Relaxed structures from a DFT study of the reaction Mo(CO)6* → Mo(CO)5* + CO* on Si-terminated tetragonal MoSi2(112) precovered with 2.4 Cl per nm²

They can include metastable forms and reference structures, such as a clean host or a free molecule. Learned potentials proposed many of the starting structures, and made any amorphous part.

A slab (Cl4Mo32Si80), relaxed in rev-vdW-DF2 with the first 64 atoms held:
116
Lattice="12.8556 0 0 -0.0108 12.8556 0 0 0 27.5" pbc="T T F"
Si 0.033 0.033 6
Si 6.461 0.033 6
Si 3.244 3.247 6
Si 9.672 3.247 6
Si 0.028 6.461 6
Si 6.456 6.461 6
Si 3.239 9.675 6
Si 9.667 9.675 6
Si 4.03 0.817 6.673
Si 10.458 0.817 6.673
Si 0.814 4.031 6.673
Si 7.242 4.031 6.673
Si 4.025 7.245 6.673
Si 10.453 7.245 6.673
Si 0.808 10.459 6.673
Si 7.236 10.459 6.673
Mo 1.63 1.631 7.321
Mo 8.058 1.631 7.321
Mo 4.841 4.845 7.321
Mo 11.269 4.845 7.321
Mo 1.624 8.059 7.321
Mo 8.052 8.059 7.321
Mo 4.836 11.273 7.321
Mo 11.263 11.273 7.321
Si 5.657 2.445 7.968
Si 12.085 2.445 7.968
Si 2.44 5.659 7.968
Si 8.868 5.659 7.968
Si 5.652 8.873 7.968
Si 12.079 8.873 7.968
Si 2.435 12.087 7.968
Si 8.863 12.087 7.968
Si 0.015 0.015 8.641
Si 6.443 0.015 8.641
Si 3.226 3.229 8.641
Si 9.654 3.229 8.641
Si 0.01 6.443 8.641
Si 6.438 6.443 8.641
Si 3.221 9.657 8.641
Si 9.649 9.657 8.641
Mo 4.042 0.829 9.289
Mo 10.47 0.829 9.289
Mo 0.826 4.043 9.289
Mo 7.253 4.043 9.289
Mo 4.037 7.257 9.289
Mo 10.465 7.257 9.289
Mo 0.82 10.471 9.289
Mo 7.248 10.471 9.289
Si 1.642 1.643 9.937
Si 8.069 1.643 9.937
Si 4.853 4.857 9.937
Si 11.281 4.857 9.937
Si 1.636 8.071 9.937
Si 8.064 8.071 9.937
Si 4.847 11.285 9.937
Si 11.275 11.285 9.937
Si 5.639 2.427 10.609
Si 12.066 2.427 10.609
Si 2.422 5.641 10.609
Si 8.85 5.641 10.609
Si 5.633 8.855 10.609
Si 12.061 8.855 10.609
Si 2.417 12.069 10.609
Si 8.845 12.069 10.609
Mo 0.017 0.016 11.25
Mo 6.452 0.014 11.255
Mo 3.227 3.228 11.253
Mo 9.657 3.237 11.253
Mo 0.009 6.451 11.256
Mo 6.445 6.45 11.258
Mo 3.23 9.659 11.251
Mo 9.656 9.663 11.258
Si 4.024 0.813 11.849
Si 10.454 0.81 11.841
Si 0.812 4.024 11.85
Si 7.238 4.025 11.848
Si 10.446 7.245 11.843
Si 0.8 10.456 11.841
Si 7.225 10.461 11.844
Si 4.018 7.243 11.851
Si 11.287 4.832 12.744
Si 1.642 8.05 12.744
Si 8.061 8.058 12.735
Si 11.267 11.271 12.736
Si 1.638 1.633 12.775
Si 8.055 1.642 12.753
Si 4.848 4.844 12.755
Si 4.834 11.284 12.761
Mo 5.627 2.419 13.131
Mo 2.417 5.623 13.131
Mo 12.056 2.413 13.153
Mo 8.83 5.62 13.171
Mo 5.613 8.835 13.169
Mo 12.045 8.83 13.176
Mo 2.405 12.057 13.151
Mo 8.822 12.052 13.175
Si 6.452 0.047 13.849
Si 3.27 3.245 13.849
Si 9.661 3.247 13.846
Si 6.46 6.44 13.842
Si 3.266 9.641 13.848
Si 0.043 0.017 13.852
Si 0.078 6.424 13.855
Si 9.679 9.646 13.858
Si 10.443 0.777 14.301
Si 10.503 7.078 14.303
Si 0.859 10.35 14.299
Si 7.249 10.333 14.307
Si 4.027 0.75 14.446
Si 0.846 3.923 14.447
Si 7.186 3.947 14.466
Si 4.058 7.066 14.467
Cl 3.987 0.724 16.543
Cl 0.798 3.91 16.544
Cl 7.21 3.963 16.562
Cl 4.033 7.131 16.562
